Relaxed point defects in Os2B3 (P-6m2)

Each is one defect in a periodic cell, named by the atoms that it adds and removes. Nearby atoms may have rearranged, and its site needn't be the most stable one. Unless it was free, the lattice is the bulk crystal's, which may come from another functional.

One interstitial H atom (B42HOs28), relaxed in r2SCAN with the lattice free:
71
Lattice="5.8605 5.0754 0 1.4651 -7.6131 0 0 0 -12.9102" pbc="T T T"
Os 1.469 -5.874 -12.906
Os 2.932 -3.384 -12.907
Os 5.819 -3.406 -12.906
Os 1.507 -0.873 -12.906
Os 4.392 -0.844 -12.906
Os 2.937 1.694 -12.906
Os 5.862 1.685 -12.906
H 0.002 -0.001 -12.84
B 1.469 -4.216 -11.501
B 4.384 -4.236 -11.501
B 2.944 -1.701 -11.501
B 5.836 -1.675 -11.494
B 4.397 0.845 -11.511
B 1.495 0.86 -11.494
B 5.861 3.351 -11.494
Os 1.468 -5.921 -10.072
Os 2.932 -3.384 -10.065
Os 5.861 -3.384 -10.072
Os 1.468 -0.848 -10.072
Os 4.392 -0.842 -10.066
Os 2.938 1.693 -10.066
Os 5.861 1.684 -10.066
B 1.468 -4.232 -8.668
B 4.398 -4.229 -8.668
B 2.93 -1.693 -8.668
B 5.863 -1.692 -8.671
B 1.467 0.845 -8.671
B 4.397 0.845 -8.664
B 5.862 3.383 -8.671
B 1.467 -5.924 -7.881
B 2.932 -3.384 -7.877
B 5.864 -3.383 -7.881
B 1.465 -0.846 -7.881
B 4.396 -0.847 -7.877
B 2.932 1.692 -7.877
B 5.863 1.69 -7.877
Os 1.468 -4.233 -6.451
Os 4.399 -4.227 -6.451
Os 2.929 -1.692 -6.451
Os 5.863 -1.693 -6.451
Os 1.466 0.845 -6.451
Os 4.397 0.845 -6.451
Os 5.862 3.384 -6.451
B 1.467 -5.924 -5.021
B 2.932 -3.384 -5.025
B 5.864 -3.383 -5.021
B 1.465 -0.846 -5.021
B 4.396 -0.847 -5.025
B 2.932 1.692 -5.025
B 5.863 1.69 -5.025
B 1.467 -4.232 -4.234
B 4.398 -4.229 -4.234
B 2.93 -1.692 -4.234
B 5.863 -1.692 -4.231
B 1.467 0.845 -4.231
B 4.397 0.845 -4.238
B 5.862 3.383 -4.231
Os 1.468 -5.921 -2.83
Os 2.932 -3.384 -2.837
Os 5.861 -3.384 -2.83
Os 1.467 -0.848 -2.83
Os 4.393 -0.843 -2.836
Os 2.938 1.692 -2.836
Os 5.861 1.686 -2.836
B 1.468 -4.215 -1.403
B 4.383 -4.237 -1.403
B 2.945 -1.701 -1.403
B 5.838 -1.677 -1.407
B 4.397 0.845 -1.392
B 1.493 0.858 -1.407
B 5.861 3.354 -1.407
